Relaxed surfaces of ThSTe (Pnma)

Miller indices refer to the conventional cell with roughly a = 7.8 Å, b = 4.3 Å, c = 9.1 Å. A slab's termination, or an adsorbate's site, needn't be the most stable one. Unless it was free, the lattice is the bulk crystal's, which may come from another functional.

A (101) slab (8 S, 8 Te and 8 Th atoms), relaxed in r2SCAN+rVV10:
24
Lattice="4.4732 0 0 0 11.9317 0 0 0 25.8496" pbc="T T F"
Te 1.118 1.911 7.53
Te 3.355 8.536 7.997
Th 3.355 11.658 8.402
S 1.118 5.449 8.57
Th 3.355 3.999 9.373
S 1.118 10.728 9.68
Th 1.118 7.869 10.254
S 3.355 1.253 10.591
S 3.355 6.252 11.051
Te 1.118 3.492 11.729
Th 1.118 0.215 12.149
Te 3.355 9.793 12.237
Te 1.118 7.303 13.613
Th 3.355 4.949 13.701
Te 3.355 1.672 14.12
S 1.118 10.844 14.798
S 1.118 3.911 15.259
Th 3.355 9.227 15.596
S 3.355 6.368 16.17
Th 1.118 1.165 16.477
S 3.355 11.647 17.28
Th 1.118 5.438 17.448
Te 1.118 8.56 17.853
Te 3.355 3.253 18.32

A (112) slab (16 S, 16 Te and 16 Th atoms), relaxed in r2SCAN+rVV10:
48
Lattice="9.035 0 0 4.4293 11.8812 0 0 0 25.9608" pbc="T T F"
S 5.103 7.782 7.71
Te 9.316 4.74 8.024
Th 7.038 2.423 8.334
Te 7.309 10.358 8.334
Th 3.501 5.651 8.391
S 10.801 11.684 8.358
Te 3.747 2.392 8.471
S 9.39 1.174 8.677
Te 10.72 8.133 8.855
Th 4.176 10.309 9.176
Th 7.525 7.375 9.256
S 6.015 4.947 9.356
Th 9.097 11.716 10.65
Th 1.317 2.839 10.854
S 2.83 5.28 10.929
Te 7.066 2.155 11.321
Te 5.147 7.932 11.377
S 8.483 9.038 11.442
S 11.573 10.517 11.531
Te 5.874 11.555 11.614
Te 8.597 5.474 11.862
Th 10.925 7.784 12.135
S 3.751 2.33 12.222
Th 5.347 4.774 12.178
S 9.714 2.756 13.739
Th 8.118 0.312 13.783
Th 6.969 9.183 13.826
Te 9.297 11.492 14.099
Te 2.985 5.411 14.347
S 6.32 6.449 14.429
S 9.411 7.929 14.519
Te 6.399 2.93 14.64
Te 3.712 9.034 14.584
S 6.029 11.687 15.032
Th 3.112 2.247 15.107
Th 8.796 5.251 15.31
S 7.449 0.139 16.605
Th 10.369 9.592 16.704
Th 4.683 6.658 16.784
Te 7.174 8.833 17.106
S 4.075 3.911 17.284
Te 9.718 2.693 17.49
Th 6.426 2.662 17.627
S 7.093 5.282 17.603
Te 10.585 6.608 17.627
Th 5.357 11.315 17.57
Te 4.148 0.345 17.937
S 3.756 9.184 18.251

A (212) slab (20 S, 20 Te and 20 Th atoms), relaxed in r2SCAN+rVV10:
60
Lattice="11.9021 0 0 -5.1774 10.7499 0 0 0 27.8537" pbc="T T F"
Te -2.969 9.379 7.856
Th 0.334 9.07 8.368
Te 3.231 10.687 8.411
S -0.876 6.6 8.562
S 4.962 1.063 8.719
S 1.695 2.344 9.197
Th 7.033 2.725 9.228
Te 10.217 3.126 9.223
Th 11.753 0.293 9.377
S 2.248 7.434 9.397
Te 4.415 4.428 10.024
Th 0.968 5.018 10.064
Te 5.802 7.916 10.113
Th -2.877 7.486 10.395
S 7.772 4.944 10.885
Th 3.559 1.575 11.193
Te -0.271 9.318 11.29
S -3.547 10.25 11.307
Th 3.163 9.215 11.567
S 10.286 0.577 11.741
Te 6.955 1.453 11.93
S -0.998 5.852 11.893
Th 9.613 3.379 12.51
Te 0.961 2.865 12.662
Th 5.698 5.764 12.707
Te 2.386 6.267 12.701
S 4.366 3.325 13.537
Te -3.574 7.57 13.557
S 4.932 8.54 13.672
Th -4.932 10.563 13.731
Th -0.245 7.698 14.123
S 1.793 9.721 14.182
S 7.536 4.186 14.316
Te -1.603 10.691 14.297
Th 6.204 1.748 15.146
Te 9.516 1.244 15.153
Te -0.961 4.647 15.192
Th 2.289 4.132 15.344
Te 4.947 6.058 15.924
S 0.998 1.659 15.96
S 1.617 6.935 16.113
Th 3.562 9.046 16.287
S -1.63 8.011 16.547
Te 6.995 8.943 16.563
Th 8.343 5.936 16.661
S 4.13 2.567 16.969
Th 2.877 0.025 17.459
Te 0.923 10.345 17.741
Th -0.968 2.493 17.79
Te 7.487 3.083 17.83
S 9.654 0.077 18.457
Th 0.15 7.218 18.477
Te 1.685 4.386 18.63
Th 4.869 4.787 18.625
S -1.695 5.167 18.657
S 6.94 6.448 19.135
S 0.876 0.911 19.292
Te 3.493 7.574 19.443
Th 6.39 9.191 19.486
Te -2.208 8.882 19.998

A (011) slab (12 S, 12 Te and 12 Th atoms), relaxed in r2SCAN+rVV10:
36
Lattice="7.8499 0 0 0 10.0376 0 0 0 26.9382" pbc="T T F"
Te 3.481 0.199 7.768
Te 0.444 5.218 7.768
S 6.68 2.132 8.698
S 5.095 7.151 8.698
Th 1.552 2.466 9.091
Th 2.373 7.484 9.091
Th 5.804 4.646 9.923
Th 5.971 9.665 9.923
S 2.966 4.894 10.105
S 0.959 9.913 10.105
Te 4.083 1.847 11.175
Te 7.692 6.866 11.175
Te 0.226 3.218 11.855
Te 3.699 8.237 11.855
S 6.657 0.081 12.706
S 5.118 5.099 12.706
Th 1.607 0.448 12.936
Th 2.318 5.467 12.936
Th 5.532 2.577 14.003
Th 6.243 7.596 14.003
S 2.732 2.945 14.232
S 1.193 7.963 14.232
Te 7.624 4.826 15.083
Te 4.151 9.844 15.083
Te 0.158 1.178 15.763
Te 3.767 6.197 15.763
S 4.884 3.15 16.833
S 6.891 8.168 16.833
Th 2.046 3.398 17.015
Th 1.879 8.417 17.015
Th 5.477 0.56 17.847
Th 6.298 5.579 17.847
S 2.755 0.893 18.24
S 1.17 5.912 18.24
Te 7.406 2.827 19.17
Te 4.369 7.845 19.17

A (111) slab (12 S, 12 Te and 12 Th atoms), relaxed in r2SCAN+rVV10:
36
Lattice="9.035 0 0 2.2147 9.7902 0 0 0 26.0628" pbc="T T F"
S 8.952 7.372 7.808
Te 5.098 6.109 8.035
S 2.898 3.383 8.203
Th 1.906 6.033 8.949
Te 8.456 4.053 9.267
Te 7.106 0.695 9.592
Th 1.303 1.598 9.567
Th 5.276 3.458 9.831
Th 7.179 7.911 9.793
Te 3.604 8.32 10.539
S 3.79 1.11 10.619
S 9.429 7.072 11.151
S 6.299 5.719 11.387
Te 2.939 4.624 11.691
S 0.658 2.008 12.136
Th 8.701 4.686 12.53
Th 10.225 9.495 12.622
Te 6.356 2.493 12.906
Te 7.108 8.84 13.157
Th 3.239 1.838 13.441
Th 4.763 6.647 13.533
S 3.772 9.325 13.927
Te 10.525 6.709 14.372
S 7.166 5.615 14.676
S 4.036 4.261 14.911
S 7.459 0.432 15.444
Te 0.825 3.013 15.524
Th 8.188 7.875 16.231
Th 6.285 3.422 16.27
Te 4.143 0.848 16.471
Th 3.126 9.735 16.496
Te 5.008 7.28 16.796
Th 2.524 5.3 17.114
S 10.566 7.95 17.86
Te 8.366 5.224 18.028
S 4.513 3.961 18.255

A (013) slab (20 S, 20 Te and 20 Th atoms), relaxed in r2SCAN+rVV10:
60
Lattice="7.8499 0 0 0 16.1502 0 0 0 26.8715" pbc="T T F"
Te 7.795 4.764 7.796
Te 3.98 12.839 7.796
S 4.961 2.37 8.173
S 6.814 10.445 8.173
Th 6.579 7.719 8.521
Th 5.196 15.794 8.521
S 2.538 0.106 8.594
S 1.387 8.182 8.594
Te 3.906 5.687 8.907
Te 0.019 13.762 8.907
Th 2.358 2.893 8.961
Th 1.567 10.968 8.961
Te 7.542 1.097 10.222
Te 4.233 9.172 10.222
Th 6.183 3.964 10.496
Th 5.592 12.039 10.496
S 6.879 6.772 10.974
S 4.896 14.847 10.974
S 1.192 4.301 11.116
S 2.733 12.376 11.116
Th 1.875 7.075 11.19
Th 2.05 15.15 11.19
Te 3.71 1.941 11.632
Te 0.215 10.016 11.632
Te 4.26 5.446 12.734
Te 7.515 13.521 12.734
Th 6.164 0.333 13.143
Th 5.61 8.408 13.143
S 6.745 3.147 13.312
S 5.03 11.222 13.312
S 1.105 0.57 13.559
S 2.82 8.645 13.559
Th 1.685 3.384 13.728
Th 2.239 11.459 13.728
Te 0.335 6.346 14.138
Te 3.59 14.421 14.138
Te 4.14 1.776 15.24
Te 7.635 9.851 15.24
Th 5.8 4.717 15.682
Th 5.975 12.792 15.682
S 5.117 7.491 15.756
S 6.658 15.566 15.756
S 2.954 5.02 15.897
S 0.971 13.095 15.897
Th 2.258 7.828 16.376
Th 1.667 15.903 16.376
Te 0.308 2.62 16.65
Te 3.617 10.695 16.65
Th 5.492 0.824 17.91
Th 6.283 8.899 17.91
Te 7.831 6.105 17.964
Te 3.944 14.18 17.964
S 5.312 3.61 18.277
S 6.463 11.685 18.277
Th 2.654 4.073 18.351
Th 1.271 12.149 18.351
S 2.889 1.347 18.699
S 1.036 9.422 18.699
Te 3.87 7.028 19.075
Te 0.055 15.103 19.075

A (201) slab (12 S, 12 Te and 12 Th atoms), relaxed in r2SCAN+rVV10:
36
Lattice="4.4732 0 0 0 19.6111 0 0 0 25.3981" pbc="T T F"
S 1.118 2.126 7.559
Te 3.355 5.429 7.98
S 3.355 17.559 8.076
Th 3.355 0.724 8.29
Te 3.355 14.038 8.633
Te 1.118 10.736 8.996
Th 3.355 8.439 9.151
Th 1.118 16.142 9.452
Th 1.118 4.254 9.988
S 1.118 7.143 10.092
Te 1.118 19.249 10.313
S 3.355 2.486 10.379
Th 3.355 12.34 11.374
S 1.118 14.038 11.461
S 3.355 9.29 11.668
Te 3.355 16.791 11.891
Te 3.355 5.513 12.321
Th 3.355 0.388 12.581
Th 1.118 7.847 12.817
Te 1.118 2.721 13.077
Te 1.118 11.055 13.507
S 1.118 18.556 13.73
S 3.355 13.808 13.937
Th 1.118 15.506 14.025
S 1.118 5.748 15.02
Te 3.355 8.597 15.085
S 3.355 1.091 15.306
Th 3.355 3.98 15.411
Th 3.355 11.704 15.946
Th 1.118 19.406 16.248
Te 3.355 17.109 16.402
Te 1.118 13.808 16.766
Th 1.118 7.511 17.108
S 1.118 10.287 17.322
Te 1.118 2.805 17.418
S 3.355 6.109 17.839
